Relaxed structures: Pm-3m SrTl(110) on F-43m TiNiSn(110)

3 cells of SrTl(110) on 3 of TiNiSn(110), with [1-11] along [1-1-2]; the film is strained by +3.3% and +3.3% in the plane and −1.6% along its normal. The learned potential PET-MAD placed the film on the substrate, for up to three pairs of terminations. DFT then relaxed up to 6 Å on each side of the interface, with the rest of the substrate held and the rest of the film rigid, and the same atoms of each slab alone.

The interface (33 Ni, 33 Sn, 15 Sr, 33 Ti and 15 Tl atoms), relaxed in r2SCAN+rVV10:
129
Lattice="4.1671 5.8931 0 -8.3341 5.8931 0 0 0 48" pbc="T T F"
Sn 0.001 2.871 6.605
Sn -4.166 8.764 6.605
Sn 0.001 8.764 6.605
Ni -2.083 4.353 6.88
Ni 2.085 4.353 6.88
Ti -4.166 5.792 6.892
Ti 0.001 5.792 6.892
Ni -2.083 10.246 6.88
Ti -4.166 11.685 6.892
Ni 0 1.463 8.828
Ti -2.081 2.945 8.797
Ni -4.167 7.356 8.828
Ni 0 7.356 8.828
Ti -6.248 8.838 8.797
Ti -2.081 8.838 8.797
Sn -6.25 5.905 8.867
Sn -2.083 5.905 8.867
Sn 2.084 5.905 8.867
Ti 0.001 0.003 10.925
Sn -4.167 2.948 10.904
Sn 0 2.948 10.904
Ni -2.083 4.418 10.923
Ni 2.084 4.418 10.923
Ti -4.166 5.896 10.925
Ti 0.001 5.896 10.925
Sn -4.167 8.841 10.904
Ni -2.083 10.311 10.923
Ni 0 1.473 12.988
Ti -2.083 2.947 12.988
Ti 2.084 2.947 12.988
Sn -6.251 5.893 12.988
Sn -2.083 5.893 12.988
Sn 2.083 5.893 12.988
Ni -4.167 7.366 12.988
Ni 0 7.366 12.988
Ti -2.083 8.84 12.988
Ti 0 0 15.072
Sn -4.167 2.947 15.072
Sn 0 2.947 15.072
Ni -6.251 4.42 15.072
Ni -2.084 4.42 15.072
Ni 2.083 4.42 15.072
Ti -4.167 5.893 15.072
Ti 0 5.893 15.072
Sn -4.167 8.84 15.072
Ni 0 1.473 17.156
Ti -2.083 2.947 17.156
Ti 2.084 2.947 17.156
Sn -6.251 5.893 17.156
Sn -2.083 5.893 17.156
Sn 2.083 5.893 17.156
Ni -4.167 7.366 17.156
Ni 0 7.366 17.156
Ti -2.083 8.84 17.156
Ti 0 0 19.239
Sn -4.167 2.947 19.239
Sn 0 2.947 19.239
Ni -6.251 4.42 19.239
Ni -2.084 4.42 19.239
Ni 2.083 4.42 19.239
Ti -4.167 5.893 19.239
Ti 0 5.893 19.239
Sn -4.167 8.84 19.239
Ni 0 1.473 21.323
Ti -2.083 2.947 21.323
Ti 2.084 2.947 21.323
Sn -6.251 5.893 21.323
Sn -2.083 5.893 21.323
Sn 2.083 5.893 21.323
Ni -4.167 7.366 21.323
Ni 0 7.366 21.323
Ti -2.083 8.84 21.323
Sn -4.156 2.945 23.408
Sn -0.007 2.95 23.407
Ni -6.245 4.418 23.4
Ni -2.08 4.418 23.41
Ni 2.08 4.42 23.399
Ti -4.165 5.881 23.389
Ti -0.001 5.892 23.4
Ti 4.16 5.893 23.404
Sn -4.165 8.844 23.395
Ni -4.159 7.335 25.433
Ni -0.007 1.473 25.478
Ti 2.072 2.97 25.486
Sn -6.266 5.909 25.453
Sn -2.062 5.901 25.466
Sn 2.061 5.921 25.453
Ni -0.005 7.379 25.487
Ti -2.062 8.87 25.493
Ti -2.077 2.968 25.554
Ti -4.171 5.87 27.388
Ti -4.198 11.633 27.436
Ni 2.058 4.474 27.529
Ti -0.019 5.798 27.505
Sn -4.133 8.781 27.508
Ni -6.236 4.509 27.613
Ni -2.082 4.476 27.634
Sn -0.008 8.791 27.636
Sn 0.071 2.824 27.67
Tl -2.043 7.695 29.669
Tl -7.156 5.968 29.939
Sr 2.02 7.211 29.941
Tl -0.502 4.547 30.105
Sr -5.595 9.108 30.27
Sr -4.003 4.857 30.397
Sr -1.143 6.15 32.946
Sr 0.173 2.159 32.986
Tl 2.259 5.156 33.041
Tl -4.797 7.021 33.007
Sr -2.666 9.97 32.976
Tl -3.214 3.08 33.064
Tl -0.484 4.122 35.801
Sr -3.956 5.104 35.801
Tl -7.429 6.086 35.801
Sr 1.6 7.068 35.801
Tl -1.873 8.051 35.801
Sr -5.346 9.033 35.801
Sr 0.204 2.155 38.568
Sr -1.185 6.084 38.568
Sr -2.574 10.013 38.568
Tl -3.268 3.134 38.706
Tl 2.288 5.098 38.706
Tl -4.657 7.063 38.706
Tl -0.49 4.12 41.336
Tl -7.435 6.084 41.336
Tl -1.879 8.048 41.336
Sr -3.961 5.098 41.481
Sr 1.595 7.062 41.481
Sr -5.35 9.027 41.481

The strained slab of Pm-3m SrTl(110) alone (15 Sr and 15 Tl atoms), relaxed in r2SCAN+rVV10:
30
Lattice="4.1671 5.8931 0 -8.3341 5.8931 0 0 0 25.6" pbc="T T F"
Sr -3.932 5.097 7.135
Sr 1.626 7.063 7.136
Sr -5.315 9.03 7.135
Tl -0.454 4.117 7.203
Tl -7.399 6.087 7.205
Tl -1.843 8.045 7.206
Tl -3.252 3.13 9.863
Tl 2.307 5.096 9.863
Tl -4.64 7.059 9.861
Sr 0.226 2.153 10
Sr -1.165 6.078 9.999
Sr -2.553 10.009 10
Tl -0.462 4.118 12.805
Sr -3.935 5.101 12.805
Tl -7.408 6.083 12.805
Sr 1.621 7.065 12.805
Tl -1.851 8.047 12.805
Sr -5.324 9.03 12.805
Sr 0.226 2.152 15.572
Sr -1.164 6.081 15.572
Sr -2.553 10.009 15.572
Tl -3.247 3.131 15.709
Tl 2.309 5.095 15.709
Tl -4.636 7.059 15.709
Tl -0.468 4.116 18.34
Tl -7.413 6.081 18.34
Tl -1.857 8.045 18.34
Sr -3.94 5.094 18.484
Sr 1.616 7.059 18.484
Sr -5.329 9.023 18.484
